Relaxed structures from a DFT study of PH adsorbed on Si-terminated CoSi2(111)

They can include metastable forms and reference structures, such as a clean host or a free molecule. Learned potentials proposed many of the starting structures, and made any amorphous part.

A slab (Co36HPSi72), relaxed in rev-vdW-DF2 with the first 54 atoms held:
110
Lattice="11.3475 0 0 -5.6737 9.8272 0 0 0 25" pbc="T T F"
Si 0 2.184 6
Si 3.783 2.184 6
Si 7.565 2.184 6
Si -1.891 5.46 6
Si 1.891 5.46 6
Si 5.674 5.46 6
Si -3.782 8.735 6
Si 0 8.735 6
Si 3.783 8.735 6
Co 1.891 1.092 6.772
Co 5.674 1.092 6.772
Co 9.456 1.092 6.772
Co 0 4.368 6.772
Co 3.783 4.368 6.772
Co 7.565 4.368 6.772
Co -1.891 7.643 6.772
Co 1.891 7.643 6.772
Co 5.674 7.643 6.772
Si 0 0 7.544
Si 3.783 0 7.544
Si 7.565 0 7.544
Si -1.891 3.276 7.544
Si 1.891 3.276 7.544
Si 5.674 3.276 7.544
Si -3.783 6.552 7.544
Si 0 6.552 7.544
Si 3.783 6.552 7.544
Si 1.891 1.092 9.088
Si 5.674 1.092 9.088
Si 9.456 1.092 9.088
Si 0 4.368 9.088
Si 3.783 4.368 9.088
Si 7.565 4.368 9.088
Si -1.891 7.643 9.088
Si 1.891 7.643 9.088
Si 5.674 7.643 9.088
Co 0 0 9.861
Co 3.783 0 9.861
Co 7.565 0 9.861
Co -1.891 3.276 9.861
Co 1.891 3.276 9.861
Co 5.674 3.276 9.861
Co -3.783 6.552 9.861
Co 0 6.552 9.861
Co 3.783 6.552 9.861
Si 0 2.184 10.633
Si 3.783 2.184 10.633
Si 7.565 2.184 10.633
Si -1.891 5.46 10.633
Si 1.891 5.46 10.633
Si 5.674 5.46 10.633
Si -3.782 8.735 10.633
Si 0 8.735 10.633
Si 3.783 8.735 10.633
Si -1.863 3.259 12.195
Si 1.928 3.256 12.195
Si 5.695 3.256 12.195
Si -3.755 6.542 12.191
Si 0.032 6.538 12.189
Si 3.812 6.535 12.192
Si -5.645 9.818 12.186
Si -1.861 9.814 12.193
Si 1.921 9.816 12.187
Co 0.036 2.173 12.934
Co 7.58 2.171 12.935
Co 1.919 5.441 12.937
Co 5.7 5.443 12.937
Co -1.866 5.453 12.936
Co -3.76 8.73 12.942
Co 0.03 8.727 12.943
Co 3.809 8.721 12.936
Co 3.808 2.161 12.954
Si 1.907 1.079 13.74
Si 5.698 1.077 13.739
Si 9.478 1.087 13.7
Si 0.021 4.354 13.71
Si 3.804 4.351 13.718
Si 7.586 4.352 13.71
Si -1.871 7.636 13.705
Si 1.914 7.631 13.697
Si 5.694 7.632 13.696
Si 0.024 2.164 15.25
Si -1.87 5.459 15.247
Si 3.803 8.745 15.241
Si 3.802 2.149 15.274
Si 7.58 2.164 15.251
Si 1.915 5.45 15.252
Si 5.693 5.45 15.251
Si -3.746 8.72 15.251
Si 0.004 8.719 15.252
Co 9.475 1.125 15.999
Co 3.803 4.343 16.02
Co 0.029 4.354 16.015
Co 7.574 4.354 16.015
Co -1.872 7.633 16.014
Co 1.91 7.648 15.991
Co 5.692 7.648 15.992
Co 1.889 1.068 16.066
Co 5.712 1.066 16.065
Si -1.876 3.317 16.634
Si 1.907 3.271 16.7
Si 5.686 3.271 16.705
Si 0.022 6.54 16.681
Si 3.797 6.536 16.651
Si 7.569 6.539 16.682
Si -1.879 9.818 16.714
Si 1.917 9.806 16.785
Si 5.677 9.808 16.784
P 9.466 0.275 18.199
H 9.459 1.514 18.928

A slab (Co36HPSi72), relaxed in rev-vdW-DF2 with the first 54 atoms held:
110
Lattice="11.3475 0 0 -5.6737 9.8272 0 0 0 25" pbc="T T F"
Si 0 2.184 6
Si 3.783 2.184 6
Si 7.565 2.184 6
Si -1.891 5.46 6
Si 1.891 5.46 6
Si 5.674 5.46 6
Si -3.782 8.735 6
Si 0 8.735 6
Si 3.783 8.735 6
Co 1.891 1.092 6.772
Co 5.674 1.092 6.772
Co 9.456 1.092 6.772
Co 0 4.368 6.772
Co 3.783 4.368 6.772
Co 7.565 4.368 6.772
Co -1.891 7.643 6.772
Co 1.891 7.643 6.772
Co 5.674 7.643 6.772
Si 0 0 7.544
Si 3.783 0 7.544
Si 7.565 0 7.544
Si -1.891 3.276 7.544
Si 1.891 3.276 7.544
Si 5.674 3.276 7.544
Si -3.783 6.552 7.544
Si 0 6.552 7.544
Si 3.783 6.552 7.544
Si 1.891 1.092 9.088
Si 5.674 1.092 9.088
Si 9.456 1.092 9.088
Si 0 4.368 9.088
Si 3.783 4.368 9.088
Si 7.565 4.368 9.088
Si -1.891 7.643 9.088
Si 1.891 7.643 9.088
Si 5.674 7.643 9.088
Co 0 0 9.861
Co 3.783 0 9.861
Co 7.565 0 9.861
Co -1.891 3.276 9.861
Co 1.891 3.276 9.861
Co 5.674 3.276 9.861
Co -3.783 6.552 9.861
Co 0 6.552 9.861
Co 3.783 6.552 9.861
Si 0 2.184 10.633
Si 3.783 2.184 10.633
Si 7.565 2.184 10.633
Si -1.891 5.46 10.633
Si 1.891 5.46 10.633
Si 5.674 5.46 10.633
Si -3.782 8.735 10.633
Si 0 8.735 10.633
Si 3.783 8.735 10.633
Si -1.864 3.253 12.189
Si 1.927 3.252 12.195
Si 5.701 3.255 12.193
Si -3.76 6.531 12.191
Si 0.029 6.534 12.195
Si 3.806 6.529 12.186
Si -5.644 9.808 12.192
Si -1.864 9.817 12.195
Si 1.916 9.805 12.187
Co 0.03 2.168 12.936
Co 7.587 2.16 12.943
Co -1.872 5.439 12.935
Co 1.918 5.432 12.934
Co 5.69 5.44 12.941
Co -3.754 8.719 12.937
Co 0.019 8.726 12.935
Co 3.808 8.718 12.936
Co 3.815 2.171 12.954
Si 1.916 1.08 13.718
Si 5.699 1.076 13.739
Si 9.479 1.076 13.697
Si 0.023 4.354 13.71
Si 3.802 4.358 13.74
Si 7.582 4.351 13.705
Si -1.867 7.631 13.71
Si 1.906 7.625 13.701
Si 5.694 7.63 13.696
Si -1.88 5.439 15.246
Si 3.785 8.71 15.24
Si 0.02 2.165 15.252
Si 3.823 2.181 15.274
Si 7.582 2.186 15.252
Si 1.921 5.446 15.25
Si 5.706 5.433 15.251
Si -3.764 8.72 15.251
Si 0.025 8.729 15.252
Co 1.923 1.083 16.02
Co 9.462 1.071 15.991
Co 0.026 4.346 16.015
Co 7.584 4.354 16.013
Co -1.874 7.64 16.015
Co 1.873 7.608 16
Co 5.679 7.622 15.992
Co 5.716 1.068 16.066
Co 3.803 4.378 16.066
Si -0.028 6.514 16.634
Si -1.87 3.26 16.682
Si 1.904 3.262 16.699
Si 5.688 3.267 16.714
Si -3.769 6.551 16.683
Si -5.653 9.819 16.651
Si -1.88 9.816 16.705
Si 3.802 6.555 16.785
Si 1.923 9.813 16.786
P 2.605 8.041 18.201
H 1.525 7.425 18.924

A slab (Co36HPSi72), relaxed in rev-vdW-DF2 with the first 54 atoms held:
110
Lattice="11.3475 0 0 -5.6737 9.8272 0 0 0 25" pbc="T T F"
Si 0 2.184 6
Si 3.783 2.184 6
Si 7.565 2.184 6
Si -1.891 5.46 6
Si 1.891 5.46 6
Si 5.674 5.46 6
Si -3.782 8.735 6
Si 0 8.735 6
Si 3.783 8.735 6
Co 1.891 1.092 6.772
Co 5.674 1.092 6.772
Co 9.456 1.092 6.772
Co 0 4.368 6.772
Co 3.783 4.368 6.772
Co 7.565 4.368 6.772
Co -1.891 7.643 6.772
Co 1.891 7.643 6.772
Co 5.674 7.643 6.772
Si 0 0 7.544
Si 3.783 0 7.544
Si 7.565 0 7.544
Si -1.891 3.276 7.544
Si 1.891 3.276 7.544
Si 5.674 3.276 7.544
Si -3.783 6.552 7.544
Si 0 6.552 7.544
Si 3.783 6.552 7.544
Si 1.891 1.092 9.088
Si 5.674 1.092 9.088
Si 9.456 1.092 9.088
Si 0 4.368 9.088
Si 3.783 4.368 9.088
Si 7.565 4.368 9.088
Si -1.891 7.643 9.088
Si 1.891 7.643 9.088
Si 5.674 7.643 9.088
Co 0 0 9.861
Co 3.783 0 9.861
Co 7.565 0 9.861
Co -1.891 3.276 9.861
Co 1.891 3.276 9.861
Co 5.674 3.276 9.861
Co -3.783 6.552 9.861
Co 0 6.552 9.861
Co 3.783 6.552 9.861
Si 0 2.184 10.633
Si 3.783 2.184 10.633
Si 7.565 2.184 10.633
Si -1.891 5.46 10.633
Si 1.891 5.46 10.633
Si 5.674 5.46 10.633
Si -3.782 8.735 10.633
Si 0 8.735 10.633
Si 3.783 8.735 10.633
Si -1.853 3.255 12.19
Si 1.926 3.257 12.187
Si 5.705 3.258 12.195
Si -3.749 6.541 12.195
Si 0.032 6.533 12.192
Si 3.816 6.531 12.187
Si -5.64 9.808 12.192
Si -1.865 9.804 12.195
Si 1.928 9.805 12.19
Co 0.037 2.165 12.945
Co 3.807 2.159 12.933
Co 7.6 2.164 12.933
Co -1.862 5.443 12.935
Co 1.919 5.444 12.94
Co 5.708 5.451 12.932
Co 0.029 8.719 12.935
Co 3.817 8.713 12.945
Co -3.76 8.723 12.953
Si 1.916 1.081 13.74
Si 5.695 1.079 13.705
Si 9.482 1.077 13.707
Si 0.025 4.354 13.699
Si 3.813 4.351 13.7
Si 7.587 4.356 13.706
Si -1.87 7.631 13.715
Si 1.915 7.629 13.699
Si 5.695 7.627 13.74
Si 3.797 2.171 15.249
Si 7.599 2.164 15.244
Si 1.93 5.437 15.242
Si 5.693 5.453 15.249
Si 0.012 2.158 15.254
Si -1.863 5.445 15.251
Si -3.777 8.733 15.272
Si 0.027 8.718 15.251
Si 3.811 8.738 15.254
Co 5.688 1.072 16.008
Co 9.478 1.08 16.018
Co 0.035 4.346 15.995
Co 3.839 4.335 15.999
Co 7.59 4.365 16.009
Co -1.878 7.636 16.017
Co 1.928 7.624 15.994
Co 1.912 1.102 16.066
Co 5.676 7.62 16.066
Si 5.735 3.241 16.628
Si -1.875 3.276 16.683
Si -3.76 6.542 16.696
Si 0.012 6.545 16.659
Si -5.658 9.818 16.713
Si -1.871 9.813 16.696
Si 1.899 9.814 16.683
Si 1.906 3.279 16.785
Si 3.788 6.538 16.785
P 3.104 4.76 18.198
H 4.18 4.139 18.922
